Relaxed structures from a DFT study of interstitial H in amorphous In-Ga-Sn oxide (In:Ga:Sn = 4:1:1)

They can include metastable forms and reference structures, such as a clean host or a free molecule. Learned potentials proposed many of the starting structures, and made any amorphous part.

A periodic cell (Ga10HIn40O95Sn10, charge +1), relaxed in HSE06:
156
Lattice="12.6577 0 0 0 12.6577 0 0 0 12.6577" pbc="T T T"
O 5.415 1.942 0.076
O 2.733 3.681 0.067
Ga 3.14 12.022 0.425
O 1.147 7.222 0.488
Sn 1.13 2.374 0.64
O 2.757 1.121 0.757
O 1.512 11.064 0.794
In 7.108 0.89 0.859
O 12.317 1.032 0.943
O 4.027 8.656 0.911
O 11.098 10.987 0.933
O 0.047 4.072 0.976
O 6.566 6.627 0.971
O 10.157 7.99 1.062
Ga 12.028 7.233 1.155
H 10.473 8.899 1.224
O 9.121 0.288 1.312
Sn 4.017 2.744 1.291
In 1.961 9.018 1.321
In 8.961 10.867 1.33
In 7.009 4.498 1.36
O 7.347 9.465 1.505
O 10.133 2.701 1.623
O 4.916 4.511 1.631
In 4.479 6.605 1.567
O 4.315 11.489 1.702
In 8.154 7.563 1.953
O 12.61 8.824 2.045
Sn 12.577 12.002 1.959
O 7.42 2.636 2.074
O 8.691 5.465 2.22
In 5.324 9.63 2.299
O 2.087 2.978 2.448
In 10.57 4.436 2.447
In 1.251 4.976 2.534
O 11.895 6.042 2.544
O 6.632 0.117 2.769
O 2.797 6.311 2.825
O 4.559 1.814 2.989
In 9.845 1.21 3.059
Ga 4.857 12.456 3.155
O 1.498 12.57 3.163
O 2.694 9.339 3.356
O 9.076 10.504 3.446
O 5.134 7.83 3.467
O 11.434 12.571 3.597
Ga 12.414 8.716 3.82
In 6.626 2.163 3.909
O 8.061 7.535 4.038
O 5.487 10.803 4.024
In 2.508 1.729 4.09
O 6.427 4.344 4.201
O 10.754 8.067 4.24
O 11.083 2.446 4.291
O 0.463 4.651 4.402
In 2.286 11.07 4.364
In 7.47 11.461 4.408
O 8.377 0.878 4.509
O 10.051 4.86 4.53
In 3.04 7.603 4.512
O 0.229 10.341 4.476
In 8.115 5.496 4.6
O 3.774 0.094 4.681
Ga 9.251 9.094 4.704
In 11.721 6.112 4.892
O 0.795 7.566 4.887
Ga 11.889 0.927 5.188
In 4.705 4.547 5.315
In 6.25 7.956 5.309
O 3.057 3.371 5.355
O 0.981 1.588 5.647
O 7.61 9.563 5.561
Ga 10.313 3.241 5.789
O 4.427 6.567 5.811
O 6.081 1.836 5.908
Ga 11.963 10.557 5.996
In 1.044 3.742 6.168
O 10.213 10.021 6.183
O 8.495 3.334 6.262
O 2.61 11.213 6.383
O 6.991 12.051 6.447
In 4.928 0.186 6.475
O 10.452 1.371 6.518
O 7.393 6.273 6.486
In 8.156 1.221 6.608
O 12.273 12.224 6.552
O 11.591 4.183 6.688
O 2.6 8.43 6.685
O 11.436 7.077 6.763
O 1.3 5.808 6.983
Sn 0.744 7.739 7.039
O 5.366 8.85 7.066
O 5.211 4.268 7.306
In 1.573 0.123 7.434
O 12.465 9.468 7.443
In 7.238 4.349 7.61
In 6.905 10.322 7.644
Sn 3.502 9.902 7.746
O 3.557 1.082 7.866
In 10.949 5.603 8.106
In 4.573 6.942 8.06
O 8.436 8.99 8.127
Sn 10.453 9.258 8.071
O 4.939 11.334 8.071
O 1.756 3.443 8.18
In 10.858 0.238 8.29
In 3.785 3.173 8.277
O 8.795 0.711 8.561
O 9.008 5.168 8.599
O 0.113 0.967 8.71
In 8.117 7.084 8.668
Sn 1.369 5.302 8.924
O 2.331 11.143 8.887
O 3.372 5.52 9.086
O 0.81 7.324 9.109
O 10.653 10.932 9.096
O 6.256 6.438 9.247
O 10.342 7.588 9.175
O 3.877 8.602 9.257
O 7.297 3.316 9.424
O 12.15 4.777 9.476
O 7.41 11 9.673
In 4.141 12.517 9.736
O 5.982 0.821 10.03
Sn 7.981 0.165 10.34
O 4.37 3.273 10.285
Ga 0.719 1.025 10.418
In 8.681 4.379 10.607
O 2.44 0.514 10.688
In 1.683 10.919 10.837
Sn 6.132 2.648 10.944
O 9.97 0.179 11.019
O 1.422 5.562 10.998
O 8.509 6.551 10.98
O 0.037 12.05 11.06
In 3.429 4.911 11.21
Sn 0.678 7.545 11.151
O 11.909 9.006 11.209
In 10.104 7.857 11.328
O 6.242 8.75 11.312
Ga 7.395 10.136 11.331
In 10.97 10.969 11.328
O 0.381 2.496 11.42
In 6.444 6.612 11.444
In 4.163 8.856 11.36
O 2.05 8.981 11.447
O 10.274 3.547 11.52
O 3.794 11.106 11.523
O 7.922 1.784 11.649
In 12.163 4.447 11.554
O 9.183 9.737 11.773
O 6.872 4.419 11.859
O 4.375 6.576 11.92
O 11.605 6.487 12.011
O 7.391 11.779 12.217
In 10.195 1.65 12.502

A periodic cell (Ga10HIn40O95Sn10, charge -1), relaxed in r2SCAN:
156
Lattice="12.6577 0 0 0 12.6577 0 0 0 12.6577" pbc="T T T"
O 5.398 1.841 0.061
O 2.649 3.715 0.064
Ga 3.088 11.982 0.468
O 2.674 1.106 0.588
Sn 1.044 2.408 0.65
O 0.917 7.267 0.628
In 7.128 0.72 0.835
O 1.536 10.991 0.833
O 11.283 11.08 0.812
O 12.281 1.058 1.032
O 12.564 4.105 1.03
O 4.085 8.659 0.972
O 6.51 6.542 1.092
Sn 3.966 2.69 1.217
O 10.152 8.294 1.194
O 9.132 0.062 1.259
In 7.002 4.433 1.38
Ga 11.834 7.546 1.365
In 2.006 8.947 1.399
In 9.352 10.485 1.42
O 10.057 2.657 1.593
O 4.873 4.438 1.576
In 4.496 6.565 1.636
O 7.392 9.514 1.622
O 4.342 11.475 1.677
In 8.238 7.519 1.88
O 7.402 2.531 2.004
Sn 0.009 11.982 1.958
O 0.025 9.048 2.219
O 8.7 5.361 2.263
In 5.39 9.602 2.346
O 2.016 2.985 2.411
In 10.637 4.37 2.476
In 1.184 5.075 2.479
O 11.832 6.138 2.585
O 6.605 0.088 2.795
O 2.743 6.396 2.789
O 4.487 1.757 2.934
In 9.868 1.104 2.97
O 1.586 12.557 3.136
Ga 4.826 12.43 3.158
O 2.742 9.323 3.434
O 5.123 7.788 3.54
O 9.226 10.488 3.551
O 11.491 12.546 3.608
In 6.63 2.121 3.846
O 8.112 7.515 4.02
Ga 12.479 8.79 3.97
In 2.488 1.731 4.058
O 6.366 4.307 4.147
O 5.47 10.789 4.072
O 11.04 2.464 4.231
O 10.825 8.083 4.328
In 7.506 11.415 4.345
O 0.433 4.679 4.365
In 2.326 11.064 4.415
O 8.423 0.815 4.456
In 8.089 5.444 4.528
O 10.058 4.886 4.551
In 3.069 7.569 4.578
O 3.762 0.072 4.693
O 0.29 10.393 4.659
Ga 9.29 9.051 4.766
In 11.71 6.144 4.942
O 0.837 7.579 4.976
Ga 11.86 0.959 5.18
O 2.98 3.418 5.224
In 6.273 7.892 5.334
In 4.712 4.429 5.421
O 0.946 1.615 5.617
O 7.624 9.531 5.565
O 6.103 1.837 5.84
Ga 10.306 3.303 5.759
O 4.392 6.476 5.872
In 1.05 3.783 6.146
Ga 11.962 10.597 6.139
O 8.449 3.34 6.155
O 10.228 10.005 6.283
In 4.987 0.156 6.439
O 7.296 6.205 6.437
O 7.024 12.03 6.408
In 8.187 1.215 6.527
O 10.459 1.46 6.513
O 2.554 11.184 6.452
O 12.231 12.295 6.604
O 11.585 4.273 6.664
O 11.406 7.184 6.847
O 2.662 8.376 6.813
O 1.257 5.825 7.018
Sn 0.756 7.772 7.123
O 5.373 8.839 7.072
In 1.559 0.203 7.427
O 5.098 4.056 7.419
O 3.532 1.055 7.616
In 7.149 4.246 7.572
O 12.533 9.524 7.569
In 6.944 10.28 7.611
Sn 3.505 9.951 7.799
In 4.463 6.967 8.077
O 8.464 8.89 8.112
O 4.967 11.345 8.095
O 1.722 3.461 8.166
In 10.936 5.68 8.163
Sn 10.487 9.224 8.185
In 10.854 0.324 8.342
O 8.991 5.104 8.425
O 8.773 0.754 8.501
In 3.675 2.932 8.554
In 8.003 6.994 8.587
O 0.105 1.053 8.716
Sn 1.322 5.292 8.968
O 2.33 11.221 8.998
O 10.693 10.985 9.101
O 3.283 5.6 9.184
O 6.133 6.427 9.236
O 0.787 7.319 9.17
O 3.874 8.678 9.317
O 7.315 3.243 9.399
O 10.435 7.64 9.389
O 12.101 4.733 9.498
O 7.5 10.974 9.575
In 4.079 12.497 9.769
O 5.93 0.888 9.918
O 2.696 1.345 10.105
Sn 7.924 0.191 10.252
Ga 0.897 1.179 10.36
O 4.497 3.498 10.376
In 8.702 4.32 10.501
O 8.442 6.417 10.665
In 1.486 10.604 10.825
O 10.019 0.266 10.886
Sn 6.154 2.649 10.99
O 12.31 9.364 11.044
O 1.336 5.584 11.095
O 0.3 12.238 11.123
Sn 0.587 7.556 11.233
In 3.396 5.009 11.271
O 6.302 8.774 11.31
Ga 7.449 10.177 11.292
In 11.084 11.121 11.282
O 0.295 2.541 11.439
In 4.23 8.83 11.409
In 6.514 6.594 11.507
In 9.811 7.832 11.535
O 3.597 11.221 11.479
O 7.944 1.762 11.636
O 10.244 3.577 11.551
In 12.086 4.538 11.604
O 2.169 8.793 11.604
O 9.266 9.902 11.732
O 6.936 4.396 11.884
O 4.427 6.623 11.966
O 11.488 6.645 11.959
O 7.166 11.857 11.989
In 10.177 1.632 12.471
H 8.27 7.564 12.6

A periodic cell (Ga10HIn40O95Sn10, charge -1), relaxed in HSE06:
156
Lattice="12.6577 0 0 0 12.6577 0 0 0 12.6577" pbc="T T T"
O 5.418 1.877 0.057
O 2.696 3.713 0.061
H 8.83 6.725 0.148
Ga 3.093 11.993 0.47
O 2.702 1.121 0.591
Sn 1.081 2.433 0.632
O 0.909 7.319 0.617
In 7.119 0.719 0.834
O 11.286 11.116 0.818
O 1.546 11.01 0.865
O 12.336 1.089 1.021
O 12.609 4.114 1.014
O 6.531 6.572 1.035
O 4.079 8.657 0.98
Sn 3.991 2.703 1.227
O 10.165 8.378 1.24
O 9.112 0.061 1.27
In 7.016 4.44 1.349
Ga 11.828 7.562 1.373
In 2.003 8.969 1.409
In 9.381 10.475 1.45
O 10.082 2.661 1.578
O 4.907 4.448 1.596
In 4.512 6.564 1.627
O 7.448 9.441 1.556
O 4.366 11.463 1.648
In 8.3 7.46 1.858
Sn 0.021 12.033 1.94
O 7.388 2.539 1.997
O 0.037 9.033 2.242
In 5.46 9.576 2.288
O 2.036 2.994 2.408
O 8.644 5.285 2.381
In 1.175 5.06 2.497
In 10.612 4.34 2.556
O 11.792 6.118 2.565
O 6.601 0.104 2.793
O 2.747 6.371 2.773
O 4.482 1.751 2.932
In 9.847 1.111 2.956
Ga 4.835 12.397 3.142
O 1.581 12.563 3.155
O 5.126 7.787 3.52
O 2.706 9.319 3.457
O 9.201 10.494 3.564
O 11.492 12.59 3.579
In 6.611 2.128 3.837
O 8.114 7.519 4.003
Ga 12.492 8.803 3.988
O 5.521 10.75 4.003
In 2.499 1.73 4.053
O 10.99 2.501 4.216
O 6.351 4.284 4.228
O 10.837 8.1 4.344
O 8.419 0.817 4.449
O 0.409 4.703 4.378
In 2.297 11.065 4.42
In 7.506 11.428 4.355
In 8.062 5.455 4.537
In 3.06 7.556 4.542
O 10.041 4.92 4.624
O 3.781 0.038 4.674
O 0.267 10.407 4.678
Ga 9.281 9.046 4.765
In 11.7 6.171 4.937
O 0.853 7.597 4.997
Ga 11.853 0.972 5.159
O 2.96 3.425 5.215
In 6.259 7.918 5.313
In 4.679 4.447 5.442
O 0.93 1.631 5.59
O 7.623 9.519 5.572
O 6.122 1.796 5.824
Ga 10.296 3.304 5.783
O 4.354 6.491 5.861
O 8.455 3.315 6.222
In 1.036 3.788 6.152
Ga 11.95 10.591 6.166
O 10.223 9.987 6.309
In 4.977 0.169 6.433
O 7.263 6.217 6.431
O 2.539 11.185 6.449
O 7.016 12.016 6.404
In 8.183 1.199 6.52
O 10.455 1.434 6.483
O 12.234 12.296 6.594
O 11.584 4.22 6.712
O 11.427 7.147 6.838
O 2.657 8.372 6.889
O 1.247 5.825 7.03
O 5.359 8.869 7.048
Sn 0.75 7.765 7.14
In 1.553 0.206 7.421
O 5.103 4 7.406
O 3.505 1.076 7.569
In 7.138 4.235 7.577
O 12.509 9.502 7.578
In 6.934 10.284 7.605
Sn 3.496 9.978 7.803
In 4.392 7.02 8.065
O 8.451 8.906 8.134
O 4.948 11.377 8.085
O 1.721 3.48 8.169
In 10.921 5.672 8.155
Sn 10.47 9.236 8.215
In 10.857 0.317 8.307
O 8.962 5.165 8.438
O 8.78 0.737 8.5
In 3.658 2.924 8.549
In 7.913 7.021 8.52
O 0.098 1.034 8.714
Sn 1.31 5.302 8.973
O 2.329 11.233 8.99
O 10.689 10.999 9.107
O 3.266 5.617 9.176
O 6.062 6.456 9.195
O 0.806 7.328 9.181
O 3.916 8.737 9.329
O 7.332 3.287 9.421
O 10.463 7.645 9.383
O 12.095 4.776 9.509
O 7.471 10.98 9.576
In 4.083 12.501 9.774
O 5.938 0.893 9.93
O 2.694 1.335 10.069
Sn 7.926 0.182 10.253
Ga 0.893 1.182 10.354
O 4.503 3.5 10.357
In 8.683 4.429 10.505
O 8.332 6.55 10.604
In 1.487 10.613 10.803
O 9.991 0.244 10.93
Sn 6.163 2.66 10.976
O 12.336 9.39 11.035
O 1.339 5.593 11.094
O 0.306 12.24 11.117
In 3.382 5 11.247
Sn 0.598 7.574 11.231
Ga 7.454 10.168 11.284
In 11.088 11.117 11.294
O 0.338 2.569 11.423
In 4.225 8.843 11.419
O 6.299 8.77 11.37
O 10.221 3.62 11.515
In 6.436 6.584 11.461
In 9.813 7.777 11.526
O 3.587 11.244 11.473
O 7.934 1.755 11.635
In 12.087 4.547 11.611
O 2.176 8.816 11.589
O 9.255 9.809 11.695
O 6.935 4.415 11.866
O 11.523 6.662 11.945
O 4.392 6.613 11.967
O 7.191 11.85 11.987
In 10.094 1.678 12.442

A periodic cell (Ga10HIn40O95Sn10, charge -1), relaxed in r2SCAN:
156
Lattice="12.6577 0 0 0 12.6577 0 0 0 12.6577" pbc="T T T"
O 5.397 1.862 0.045
O 2.677 3.697 0.057
O 2.66 1.104 0.622
O 0.999 7.116 0.623
Ga 2.885 11.951 0.645
Sn 1.05 2.375 0.676
In 7.106 0.743 0.806
O 4.089 8.687 0.936
O 11.198 11.046 0.866
O 12.249 1.032 1.02
O 12.599 4.068 1.002
O 6.612 6.585 1.04
O 10.035 8.024 1
O 1.4 10.927 1.092
Sn 3.977 2.71 1.227
O 9.105 0.098 1.258
Ga 11.807 7.346 1.257
In 7.03 4.443 1.415
In 1.975 8.856 1.411
In 9.215 10.56 1.368
O 10.039 2.69 1.564
O 4.911 4.47 1.558
In 4.53 6.593 1.605
O 7.387 9.436 1.576
O 4.266 11.457 1.723
O 7.414 2.524 2.002
In 8.25 7.488 1.985
O 12.582 8.843 2.112
Sn 12.551 11.989 2.057
O 8.694 5.342 2.349
In 5.372 9.6 2.348
O 2.042 2.997 2.418
In 1.207 5.069 2.464
In 10.646 4.306 2.593
O 11.807 6.06 2.578
O 6.614 0.067 2.757
O 2.763 6.406 2.775
O 4.508 1.762 2.929
In 9.769 1.176 2.968
Ga 4.837 12.423 3.151
O 1.504 12.639 3.184
O 2.711 9.283 3.43
O 5.144 7.779 3.515
O 9.181 10.48 3.502
O 11.378 12.619 3.642
In 6.587 2.131 3.825
Ga 12.418 8.745 3.877
In 2.49 1.748 4.09
O 6.362 4.298 4.13
O 8.097 7.515 4.083
O 5.495 10.788 4.065
O 10.954 2.561 4.198
O 10.773 8.065 4.306
In 2.29 11.065 4.342
O 0.434 4.694 4.361
O 0.189 10.425 4.432
In 7.512 11.454 4.366
O 8.374 0.885 4.479
O 10.039 4.943 4.639
In 8.061 5.424 4.607
In 3.076 7.535 4.581
O 3.743 0.042 4.651
Ga 9.262 9.068 4.759
In 11.718 6.156 4.962
O 0.796 7.609 4.957
Ga 11.837 1.035 5.166
O 2.99 3.481 5.171
In 6.275 7.883 5.349
In 4.768 4.375 5.493
O 0.893 1.695 5.575
O 7.603 9.574 5.551
O 6.057 1.886 5.816
Ga 10.282 3.349 5.803
O 4.425 6.455 5.874
Ga 11.979 10.633 6.001
In 1.087 3.795 6.142
O 10.237 10.064 6.208
O 8.448 3.425 6.306
In 4.972 0.184 6.394
O 7.265 6.204 6.441
O 2.454 11.098 6.394
O 7.052 12.098 6.407
O 10.473 1.504 6.493
O 12.243 12.31 6.546
In 8.144 1.31 6.564
O 11.603 4.292 6.677
O 2.675 8.348 6.761
O 11.398 7.221 6.872
O 1.259 5.843 6.995
Sn 0.766 7.791 7.101
O 5.397 8.819 7.085
O 3.41 1.158 7.312
In 1.587 0.128 7.429
O 5.111 4.035 7.497
O 12.543 9.563 7.456
In 6.935 10.328 7.574
In 7.139 4.44 7.734
Sn 3.517 9.921 7.748
O 4.939 11.369 7.946
O 8.488 8.939 8.019
In 4.54 6.95 8.084
Sn 10.512 9.266 8.088
O 1.775 3.48 8.172
In 10.96 5.673 8.158
In 10.892 0.314 8.301
O 8.828 0.777 8.495
In 3.689 2.785 8.562
O 9.008 5.257 8.621
O 0.157 0.975 8.734
Sn 1.385 5.306 8.938
In 8.143 7.167 8.882
O 2.353 11.127 8.975
O 10.762 10.97 9.105
O 3.331 5.662 9.203
O 6.274 6.355 9.242
O 0.785 7.336 9.162
O 10.379 7.695 9.345
O 3.882 8.635 9.282
O 7.399 3.304 9.464
O 12.153 4.752 9.476
O 7.591 10.998 9.524
O 5.985 0.901 9.889
O 2.81 1.142 9.966
In 4.245 12.247 9.979
Sn 7.972 0.211 10.242
Ga 1.004 1.081 10.359
O 4.503 3.463 10.358
H 5.2 10.71 10.444
In 8.736 4.417 10.632
In 1.427 10.521 10.748
O 10.031 0.251 10.904
Sn 6.184 2.655 10.972
O 8.515 6.59 11.027
O 1.388 5.52 11.054
O 0.308 12.171 11.145
Sn 0.675 7.468 11.245
O 12.182 9.219 11.158
Ga 7.407 10.187 11.213
In 3.435 4.985 11.266
O 6.383 8.692 11.302
In 11.078 11.124 11.319
O 0.417 2.467 11.413
In 4.277 9.039 11.36
O 10.31 3.527 11.499
In 6.447 6.561 11.513
In 10.081 7.981 11.473
In 12.163 4.447 11.563
O 2.169 8.769 11.582
O 7.961 1.765 11.653
O 9.225 9.903 11.744
O 3.268 11.223 11.665
O 6.948 4.409 11.908
O 11.57 6.555 11.943
O 4.408 6.616 11.998
O 7.214 11.85 11.982
In 10.189 1.623 12.478

A periodic cell (Ga10HIn40O95Sn10, charge -1), relaxed in HSE06:
156
Lattice="12.6577 0 0 0 12.6577 0 0 0 12.6577" pbc="T T T"
O 2.727 3.677 0.04
O 5.423 1.903 0.05
O 2.683 1.099 0.627
Sn 1.09 2.386 0.648
O 0.982 7.164 0.598
Ga 2.888 11.943 0.639
In 7.108 0.767 0.811
O 4.063 8.676 0.945
O 11.192 11.066 0.881
O 12.295 1.05 0.992
O 0.007 4.078 0.966
O 6.61 6.592 1.044
O 10.038 7.964 0.984
O 1.397 10.933 1.103
Sn 3.996 2.713 1.237
O 9.095 0.116 1.271
Ga 11.813 7.328 1.259
In 7.018 4.445 1.401
In 1.955 8.866 1.429
In 9.205 10.599 1.381
O 10.075 2.684 1.57
O 4.918 4.47 1.602
In 4.516 6.585 1.605
O 7.404 9.44 1.577
O 4.268 11.441 1.712
O 7.419 2.543 2.019
In 8.25 7.491 1.975
Sn 12.56 12.028 2.033
O 12.573 8.817 2.135
In 5.383 9.586 2.327
O 2.059 2.991 2.409
O 8.665 5.332 2.366
In 1.203 5.032 2.497
In 10.595 4.306 2.623
O 11.794 6.019 2.565
O 6.609 0.082 2.749
O 2.749 6.388 2.777
O 4.508 1.757 2.926
In 9.762 1.177 2.974
Ga 4.841 12.409 3.135
O 1.497 12.631 3.191
O 2.673 9.28 3.446
O 5.128 7.787 3.517
O 9.166 10.483 3.508
O 11.391 12.64 3.614
In 6.579 2.128 3.831
Ga 12.411 8.746 3.896
O 5.518 10.778 4.027
In 2.498 1.744 4.085
O 8.083 7.514 4.063
O 10.924 2.565 4.195
O 6.36 4.276 4.191
O 10.765 8.065 4.323
In 2.263 11.064 4.347
O 0.425 4.701 4.385
In 7.505 11.45 4.368
O 8.371 0.867 4.474
O 0.177 10.412 4.471
O 3.745 0.025 4.631
In 8.044 5.439 4.593
In 3.057 7.535 4.575
O 10.016 4.945 4.669
Ga 9.252 9.068 4.76
In 11.706 6.154 4.951
O 0.787 7.603 4.966
Ga 11.848 1.028 5.151
O 2.99 3.476 5.17
In 6.264 7.888 5.343
O 0.887 1.71 5.541
In 4.742 4.41 5.502
O 7.598 9.554 5.553
O 6.076 1.821 5.81
Ga 10.269 3.319 5.808
O 4.401 6.474 5.879
Ga 11.972 10.621 6.034
In 1.085 3.785 6.15
O 10.229 10.056 6.229
O 8.456 3.375 6.346
In 4.957 0.165 6.379
O 7.251 6.191 6.426
O 2.469 11.106 6.388
O 7.052 12.065 6.407
O 10.471 1.456 6.466
O 12.27 12.302 6.543
In 8.138 1.27 6.561
O 11.602 4.211 6.697
O 2.64 8.363 6.779
O 11.414 7.145 6.861
O 1.257 5.832 7.003
Sn 0.746 7.77 7.106
O 5.383 8.825 7.069
O 3.406 1.151 7.301
In 1.602 0.103 7.452
O 5.139 3.998 7.474
O 12.497 9.522 7.472
In 6.917 10.321 7.582
In 7.156 4.424 7.712
Sn 3.502 9.923 7.746
O 4.923 11.367 7.93
O 8.465 8.952 8.043
In 10.973 5.611 8.134
In 4.555 6.988 8.101
Sn 10.477 9.307 8.12
O 1.806 3.499 8.172
In 10.902 0.323 8.274
O 8.84 0.777 8.504
In 3.702 2.777 8.539
O 9.021 5.269 8.62
O 0.161 0.964 8.728
Sn 1.41 5.319 8.937
In 8.164 7.166 8.881
O 2.327 11.113 8.958
O 10.755 11.005 9.108
O 3.35 5.685 9.194
O 0.797 7.333 9.16
O 6.282 6.415 9.252
O 10.366 7.728 9.338
O 3.912 8.671 9.285
O 7.399 3.349 9.476
O 12.184 4.769 9.474
O 7.584 11.009 9.537
O 6.005 0.915 9.907
O 2.813 1.112 9.944
In 4.259 12.255 9.978
Sn 7.979 0.216 10.251
O 4.506 3.45 10.336
Ga 1.007 1.074 10.351
H 5.214 10.759 10.43
In 8.733 4.447 10.639
In 1.421 10.519 10.731
O 10.017 0.25 10.947
Sn 6.193 2.672 10.965
O 1.413 5.531 11.045
O 8.509 6.611 11.022
O 12.181 9.232 11.146
O 0.309 12.162 11.131
In 3.45 4.977 11.247
Sn 0.674 7.473 11.231
Ga 7.412 10.202 11.229
In 11.08 11.135 11.336
O 0.458 2.477 11.392
O 6.346 8.735 11.353
In 4.255 9.068 11.369
O 10.314 3.556 11.491
In 6.446 6.6 11.518
In 10.094 7.983 11.47
O 2.164 8.771 11.542
In 12.185 4.449 11.552
O 7.964 1.78 11.651
O 3.26 11.208 11.66
O 9.229 9.898 11.756
O 6.949 4.427 11.908
O 11.585 6.555 11.906
O 4.42 6.58 12.017
O 7.231 11.869 11.992
In 10.156 1.658 12.469

A periodic cell (Ga10HIn40O95Sn10, charge -1), relaxed in r2SCAN:
156
Lattice="12.6577 0 0 0 12.6577 0 0 0 12.6577" pbc="T T T"
O 5.417 1.86 0.001
O 2.676 3.677 0.018
Ga 3.059 11.957 0.481
O 2.683 1.086 0.591
Sn 1.069 2.399 0.636
O 1.003 7.185 0.668
In 7.091 0.727 0.805
O 1.512 10.969 0.875
O 11.27 11.07 0.891
O 12.292 1.048 0.989
O 12.591 4.077 1.026
O 4.055 8.646 0.98
O 6.571 6.581 1.055
O 10.078 8.14 1.08
Sn 4.002 2.697 1.178
O 9.089 0.064 1.258
In 7.032 4.404 1.327
Ga 11.823 7.419 1.323
In 1.975 8.925 1.45
In 9.291 10.532 1.415
O 7.388 9.447 1.497
O 10.028 2.626 1.617
O 4.889 4.458 1.574
In 4.521 6.562 1.648
O 4.358 11.452 1.639
In 8.251 7.482 1.896
O 7.39 2.502 1.991
Sn 12.649 12.019 1.997
O 12.61 8.932 2.186
O 8.69 5.335 2.276
In 5.408 9.586 2.315
O 2.052 3.006 2.383
In 10.646 4.295 2.54
In 1.203 5.085 2.452
O 11.8 6.077 2.586
O 6.609 0.059 2.775
O 2.761 6.396 2.812
O 4.504 1.746 2.882
In 9.788 1.109 3.006
Ga 4.821 12.41 3.123
O 1.56 12.579 3.157
O 5.13 7.784 3.518
O 2.692 9.326 3.456
O 9.166 10.492 3.517
O 11.456 12.611 3.612
In 6.57 2.104 3.828
In 2.524 1.785 4.045
O 8.1 7.542 4
Ga 12.432 8.785 3.955
O 5.456 10.768 4.042
O 6.352 4.258 4.071
O 10.982 2.561 4.171
O 10.784 8.066 4.317
O 0.461 4.727 4.355
In 2.295 11.081 4.437
In 7.474 11.439 4.38
O 8.372 0.836 4.515
In 8.038 5.436 4.472
O 3.748 0.09 4.627
O 10.013 4.941 4.587
In 3.041 7.576 4.584
O 0.259 10.384 4.627
Ga 9.249 9.049 4.723
In 11.701 6.15 4.939
O 0.785 7.594 5
Ga 11.91 1.056 5.142
O 3.045 3.474 5.211
In 6.264 7.895 5.328
In 4.784 4.481 5.416
O 0.955 1.776 5.524
O 7.602 9.551 5.545
Ga 10.248 3.355 5.744
O 6.013 1.792 5.817
O 4.343 6.51 5.883
In 1.109 3.846 6.115
Ga 11.915 10.72 6.103
O 10.212 10.049 6.209
O 8.43 3.385 6.314
O 7.14 6.136 6.255
In 4.911 0.066 6.421
O 10.512 1.545 6.445
O 2.798 11.22 6.439
O 6.949 12.005 6.425
O 12.44 12.37 6.427
In 8.046 1.274 6.581
O 11.567 4.346 6.627
O 2.633 8.447 6.777
O 11.362 7.288 6.889
O 1.182 5.879 7.039
Sn 0.767 7.844 7.135
O 5.385 8.829 7.094
O 5.09 4.149 7.428
In 1.588 0.121 7.458
O 12.494 9.602 7.545
O 3.522 1.034 7.62
In 6.987 10.243 7.615
In 7.124 4.529 7.697
Sn 3.58 9.907 7.827
O 8.475 8.741 7.944
Sn 10.499 9.022 7.97
O 1.747 3.503 8.145
In 4.566 6.913 8.083
In 10.957 5.69 8.15
O 5.019 11.306 8.213
O 8.714 0.61 8.457
In 10.789 1.415 8.534
In 3.706 2.932 8.477
O 9.006 5.228 8.595
O 0.15 0.987 8.723
Sn 1.34 5.317 8.971
O 2.314 11.154 8.963
In 8.213 7.118 9.133
O 3.302 5.645 9.186
O 6.288 6.32 9.209
O 0.771 7.357 9.195
O 10.433 10.619 9.247
O 7.34 3.214 9.311
O 3.894 8.595 9.326
H 9.464 10.784 9.326
O 10.429 7.577 9.382
O 12.111 4.737 9.501
O 7.69 10.847 9.607
In 9.357 3.391 9.796
In 4.122 12.496 9.806
O 5.953 0.892 9.91
O 2.709 1.29 10.127
Sn 7.883 0.14 10.246
O 4.516 3.465 10.302
Ga 0.923 1.146 10.368
In 1.512 10.594 10.808
O 9.996 0.217 10.926
Sn 6.231 2.724 10.944
O 1.365 5.538 11.08
O 0.301 12.179 11.114
In 3.434 4.959 11.24
O 8.426 7.006 11.195
O 12.142 9.223 11.227
Sn 0.649 7.485 11.281
O 6.251 8.761 11.297
O 0.308 2.514 11.419
In 4.206 8.8 11.428
Ga 7.42 10.127 11.393
In 11.105 11.155 11.377
In 6.461 6.496 11.525
In 10.152 8.082 11.514
O 3.564 11.2 11.48
O 7.974 1.749 11.579
In 12.055 4.5 11.619
O 2.13 8.809 11.589
O 10.193 3.599 11.67
O 6.785 4.427 11.896
O 9.237 9.988 11.878
O 4.384 6.61 11.979
O 11.569 6.592 12.021
O 7.067 11.845 11.96
In 10.167 1.621 12.507
